Relaxed structures from a DFT study of Mo((CH3)3CN)2(N(CH3)2)2(NH3) adsorbed on Mo/N-terminated β-Mo2N(001)

They can include metastable forms and reference structures, such as a clean host or a free molecule. Learned potentials proposed many of the starting structures, and made any amorphous part.

A slab (C12H33Mo109N59), relaxed in rev-vdW-DF2 with the first 108 atoms held:
213
Lattice="12.7318 0 0 0 12.7318 0 0 0 27.5" pbc="T T F"
Mo 2.132 0 6
Mo 6.376 0 6
Mo 10.62 0 6
Mo 2.132 4.244 6
Mo 6.376 4.244 6
Mo 10.62 4.244 6
Mo 2.132 8.488 6
Mo 6.376 8.488 6
Mo 10.62 8.488 6
N 0.01 0 6.094
N 4.254 0 6.094
N 8.498 0 6.094
N 0.01 4.244 6.094
N 4.254 4.244 6.094
N 8.498 4.244 6.094
N 0.01 8.488 6.094
N 4.254 8.488 6.094
N 8.498 8.488 6.094
Mo 0.01 2.122 6.189
Mo 4.254 2.122 6.189
Mo 8.498 2.122 6.189
Mo 0.01 6.366 6.189
Mo 4.254 6.366 6.189
Mo 8.498 6.366 6.189
Mo 0.01 10.61 6.189
Mo 4.254 10.61 6.189
Mo 8.498 10.61 6.189
Mo 2.132 2.122 7.997
Mo 6.376 2.122 7.997
Mo 10.62 2.122 7.997
Mo 2.132 6.366 7.997
Mo 6.376 6.366 7.997
Mo 10.62 6.366 7.997
Mo 2.132 10.61 7.997
Mo 6.376 10.61 7.997
Mo 10.62 10.61 7.997
N 2.132 0 8.091
N 6.376 0 8.091
N 10.62 0 8.091
N 2.132 4.244 8.091
N 6.376 4.244 8.091
N 10.62 4.244 8.091
N 2.132 8.488 8.091
N 6.376 8.488 8.091
N 10.62 8.488 8.091
Mo 0.01 0 8.185
Mo 4.254 0 8.185
Mo 8.498 0 8.185
Mo 0.01 4.244 8.185
Mo 4.254 4.244 8.185
Mo 8.498 4.244 8.185
Mo 0.01 8.488 8.185
Mo 4.254 8.488 8.185
Mo 8.498 8.488 8.185
Mo 0.01 2.122 9.993
Mo 4.254 2.122 9.993
Mo 8.498 2.122 9.993
Mo 0.01 6.366 9.993
Mo 4.254 6.366 9.993
Mo 8.498 6.366 9.993
Mo 0.01 10.61 9.993
Mo 4.254 10.61 9.993
Mo 8.498 10.61 9.993
N 2.132 2.122 10.088
N 6.376 2.122 10.088
N 10.62 2.122 10.088
N 2.132 6.366 10.088
N 6.376 6.366 10.088
N 10.62 6.366 10.088
N 2.132 10.61 10.088
N 6.376 10.61 10.088
N 10.62 10.61 10.088
Mo 2.132 0 10.182
Mo 6.376 0 10.182
Mo 10.62 0 10.182
Mo 2.132 4.244 10.182
Mo 6.376 4.244 10.182
Mo 10.62 4.244 10.182
Mo 2.132 8.488 10.182
Mo 6.376 8.488 10.182
Mo 10.62 8.488 10.182
Mo 0.01 0 11.99
Mo 4.254 0 11.99
Mo 8.498 0 11.99
Mo 0.01 4.244 11.99
Mo 4.254 4.244 11.99
Mo 8.498 4.244 11.99
Mo 0.01 8.488 11.99
Mo 4.254 8.488 11.99
Mo 8.498 8.488 11.99
N 0.01 2.122 12.084
N 4.254 2.122 12.084
N 8.498 2.122 12.084
N 0.01 6.366 12.084
N 4.254 6.366 12.084
N 8.498 6.366 12.084
N 0.01 10.61 12.084
N 4.254 10.61 12.084
N 8.498 10.61 12.084
Mo 2.132 2.122 12.178
Mo 6.376 2.122 12.178
Mo 10.62 2.122 12.178
Mo 2.132 6.366 12.178
Mo 6.376 6.366 12.178
Mo 10.62 6.366 12.178
Mo 2.132 10.61 12.178
Mo 6.376 10.61 12.178
Mo 10.62 10.61 12.178
N 4.254 -0.001 14.045
N 0.021 4.245 14.037
N 4.253 4.245 14.038
N 8.491 4.253 14.044
N 0.018 8.478 14.042
N 4.256 8.487 14.039
N 8.487 8.487 14.034
Mo 6.378 0.002 14.148
N 8.495 0.001 14.058
Mo 10.619 0 14.142
Mo 2.158 4.244 14.111
Mo 6.341 4.236 14.128
Mo 10.632 4.252 14.145
Mo 2.167 8.493 14.132
Mo 6.35 8.486 14.112
Mo 10.608 8.479 14.142
N 0.011 12.73 14.058
Mo 2.129 12.729 14.147
Mo 8.53 6.368 14.246
Mo 12.71 6.364 14.247
Mo 0.035 2.127 14.259
Mo 4.257 2.115 14.257
Mo 8.475 2.122 14.255
Mo 4.253 6.366 14.258
Mo 0.032 10.609 14.255
Mo 4.25 10.615 14.259
Mo 8.474 10.603 14.259
Mo 10.621 6.365 15.914
Mo 4.253 -0.001 16.031
Mo 2.122 2.114 15.959
Mo 6.397 2.109 15.963
Mo 10.613 2.104 15.957
Mo 8.523 4.222 16.035
Mo 12.719 8.511 16.034
Mo 2.112 10.622 15.965
Mo 6.384 10.617 15.96
Mo 10.627 10.627 15.956
Mo 0.012 0.004 16.053
Mo 12.695 4.244 16.055
Mo 8.541 8.485 16.054
Mo 8.497 12.726 16.053
N 2.113 4.182 16.21
N 6.422 4.197 16.237
Mo 4.297 4.324 16.15
Mo 2.176 6.341 16.197
Mo 6.333 6.389 16.197
Mo 4.209 8.405 16.155
N 2.086 8.534 16.242
N 6.391 8.549 16.209
N 6.375 0.001 16.32
N 10.62 0 16.297
N 10.603 4.234 16.307
N 10.635 8.498 16.3
N 2.133 12.73 16.32
H 8.908 7.226 17.72
H 12.292 5.458 17.771
Mo 4.258 6.353 18.146
H 12.633 7.789 18.188
N 4.325 4.108 18.303
H 8.617 4.945 18.295
N 2.225 6.288 18.269
N 6.284 6.441 18.268
N 4.191 8.596 18.315
H 6.419 3.95 18.486
H 0.536 4.085 18.53
H 2.101 8.749 18.495
H 7.995 8.66 18.468
H 5.284 10.402 18.531
H 3.215 2.319 18.576
H 5.537 2.395 18.626
H 2.259 3.84 18.561
C 8.451 7.671 18.643
H 6.258 8.894 18.569
C 0.061 5.065 18.693
H 2.978 10.299 18.687
C 3.193 3.389 18.884
C 5.517 3.482 18.873
C 2.998 9.205 18.901
C 5.317 9.343 18.875
C 1.033 6.177 19.161
C 7.463 6.599 19.172
C 0.173 7.463 19.212
C 8.309 5.31 19.296
H 9.289 7.831 19.339
H 11.979 4.904 19.419
H 11.949 7.256 19.722
H 0.666 8.291 19.733
H 7.78 4.504 19.819
H 9.241 5.521 19.847
H 3.241 3.392 19.995
H 5.513 3.545 19.984
H 2.998 9.097 20.009
H 5.265 9.374 19.984
N 4.311 6.172 20.4
H 5.187 5.715 20.648
C 1.348 5.877 20.643
C 7.139 7.008 20.633
H 3.542 5.585 20.719
H 6.407 7.821 20.688
H 1.853 4.908 20.772
H 4.266 7.056 20.911
H 1.93 6.689 21.101
H 8.06 7.36 21.12
H 0.405 5.811 21.204
H 6.798 6.154 21.24

A slab (C12H33Mo109N59), relaxed in rev-vdW-DF2 with the first 108 atoms held:
213
Lattice="12.7318 0 0 0 12.7318 0 0 0 27.5" pbc="T T F"
Mo 2.132 0 6
Mo 6.376 0 6
Mo 10.62 0 6
Mo 2.132 4.244 6
Mo 6.376 4.244 6
Mo 10.62 4.244 6
Mo 2.132 8.488 6
Mo 6.376 8.488 6
Mo 10.62 8.488 6
N 0.01 0 6.094
N 4.254 0 6.094
N 8.498 0 6.094
N 0.01 4.244 6.094
N 4.254 4.244 6.094
N 8.498 4.244 6.094
N 0.01 8.488 6.094
N 4.254 8.488 6.094
N 8.498 8.488 6.094
Mo 0.01 2.122 6.189
Mo 4.254 2.122 6.189
Mo 8.498 2.122 6.189
Mo 0.01 6.366 6.189
Mo 4.254 6.366 6.189
Mo 8.498 6.366 6.189
Mo 0.01 10.61 6.189
Mo 4.254 10.61 6.189
Mo 8.498 10.61 6.189
Mo 2.132 2.122 7.997
Mo 6.376 2.122 7.997
Mo 10.62 2.122 7.997
Mo 2.132 6.366 7.997
Mo 6.376 6.366 7.997
Mo 10.62 6.366 7.997
Mo 2.132 10.61 7.997
Mo 6.376 10.61 7.997
Mo 10.62 10.61 7.997
N 2.132 0 8.091
N 6.376 0 8.091
N 10.62 0 8.091
N 2.132 4.244 8.091
N 6.376 4.244 8.091
N 10.62 4.244 8.091
N 2.132 8.488 8.091
N 6.376 8.488 8.091
N 10.62 8.488 8.091
Mo 0.01 0 8.185
Mo 4.254 0 8.185
Mo 8.498 0 8.185
Mo 0.01 4.244 8.185
Mo 4.254 4.244 8.185
Mo 8.498 4.244 8.185
Mo 0.01 8.488 8.185
Mo 4.254 8.488 8.185
Mo 8.498 8.488 8.185
Mo 0.01 2.122 9.993
Mo 4.254 2.122 9.993
Mo 8.498 2.122 9.993
Mo 0.01 6.366 9.993
Mo 4.254 6.366 9.993
Mo 8.498 6.366 9.993
Mo 0.01 10.61 9.993
Mo 4.254 10.61 9.993
Mo 8.498 10.61 9.993
N 2.132 2.122 10.088
N 6.376 2.122 10.088
N 10.62 2.122 10.088
N 2.132 6.366 10.088
N 6.376 6.366 10.088
N 10.62 6.366 10.088
N 2.132 10.61 10.088
N 6.376 10.61 10.088
N 10.62 10.61 10.088
Mo 2.132 0 10.182
Mo 6.376 0 10.182
Mo 10.62 0 10.182
Mo 2.132 4.244 10.182
Mo 6.376 4.244 10.182
Mo 10.62 4.244 10.182
Mo 2.132 8.488 10.182
Mo 6.376 8.488 10.182
Mo 10.62 8.488 10.182
Mo 0.01 0 11.99
Mo 4.254 0 11.99
Mo 8.498 0 11.99
Mo 0.01 4.244 11.99
Mo 4.254 4.244 11.99
Mo 8.498 4.244 11.99
Mo 0.01 8.488 11.99
Mo 4.254 8.488 11.99
Mo 8.498 8.488 11.99
N 0.01 2.122 12.084
N 4.254 2.122 12.084
N 8.498 2.122 12.084
N 0.01 6.366 12.084
N 4.254 6.366 12.084
N 8.498 6.366 12.084
N 0.01 10.61 12.084
N 4.254 10.61 12.084
N 8.498 10.61 12.084
Mo 2.132 2.122 12.178
Mo 6.376 2.122 12.178
Mo 10.62 2.122 12.178
Mo 2.132 6.366 12.178
Mo 6.376 6.366 12.178
Mo 10.62 6.366 12.178
Mo 2.132 10.61 12.178
Mo 6.376 10.61 12.178
Mo 10.62 10.61 12.178
N 8.498 4.244 14.015
N 0.01 8.494 14.046
N 4.255 8.495 14.044
N 0.009 12.725 14.043
N 4.254 12.726 14.046
Mo 6.397 0.007 14.13
Mo 10.597 0.001 14.101
N 0.011 4.246 14.057
Mo 2.132 4.244 14.14
N 4.253 4.242 14.057
Mo 6.365 4.237 14.129
Mo 10.631 4.252 14.131
Mo 6.398 8.487 14.101
N 8.5 8.492 14.06
Mo 10.598 8.479 14.131
N 8.496 12.728 14.06
Mo 8.492 2.117 14.249
Mo 8.505 6.371 14.249
Mo 2.136 8.498 14.152
Mo 0.061 10.61 14.247
Mo 4.203 10.61 14.247
Mo 2.127 12.722 14.152
Mo 4.259 2.119 14.255
Mo 12.728 2.121 14.254
Mo 0.002 6.369 14.256
Mo 4.266 6.367 14.253
Mo 8.496 10.61 14.263
Mo 10.628 2.118 15.944
Mo 6.37 6.37 15.94
Mo 0.056 0.022 16.041
Mo 4.198 0.016 16.04
Mo 2.134 2.135 15.964
Mo 6.394 2.118 15.961
Mo 8.499 4.246 15.98
Mo 2.13 6.353 15.964
Mo 10.609 6.369 15.963
Mo 0.064 8.472 16.04
Mo 4.204 8.465 16.041
Mo 2.131 10.61 15.967
Mo 0.017 4.236 16.053
Mo 4.244 4.253 16.052
Mo 6.411 10.594 16.106
Mo 10.585 10.625 16.105
N 6.314 0.019 16.229
N 10.65 0.04 16.197
N 6.343 8.449 16.197
N 10.679 8.465 16.231
Mo 8.519 8.589 16.227
Mo 8.474 12.63 16.226
N 2.131 4.244 16.305
N 10.621 4.234 16.278
N 6.374 4.254 16.273
N 2.126 0.002 16.35
N 2.135 8.486 16.351
H 7.6 2.501 17.692
H 9.427 5.964 17.748
H 6.997 6.338 18.124
H 9.94 2.197 18.219
Mo 8.502 10.613 18.154
N 8.55 8.58 18.276
N 6.283 10.549 18.298
N 10.725 10.678 18.289
N 8.432 12.641 18.276
H 10.895 0.042 18.449
H 6.112 8.455 18.444
H 6.205 1.604 18.5
C 7.194 2.065 18.642
H 10.75 6.893 18.616
H 10.985 8.613 18.579
H 4.565 9.347 18.638
H 12.509 9.568 18.599
H 4.482 11.643 18.562
H 12.448 11.879 18.603
H 5.997 12.611 18.595
C 9.762 6.422 18.713
C 11.358 11.874 18.845
C 5.659 9.35 18.858
C 11.435 9.55 18.894
C 5.549 11.667 18.889
C 8.286 1.098 19.166
C 9.576 1.947 19.238
C 7.342 6.532 19.161
C 8.635 7.384 19.162
H 7.053 2.921 19.32
H 9.874 5.579 19.414
H 7.541 5.542 19.605
H 9.371 2.906 19.741
H 6.522 6.997 19.719
H 10.385 1.445 19.782
H 5.758 9.333 19.967
H 11.417 9.616 20.004
H 5.536 11.593 19.997
H 11.291 11.881 19.956
N 8.67 10.662 20.413
C 7.912 0.797 20.639
H 7.08 0.089 20.722
C 8.896 7.683 20.654
H 9.235 9.881 20.741
H 9.141 11.529 20.667
H 9.87 8.172 20.814
H 7.779 10.637 20.914
H 7.6 1.731 21.129
H 8.082 8.278 21.092
H 8.773 0.437 21.224
H 8.93 6.734 21.211
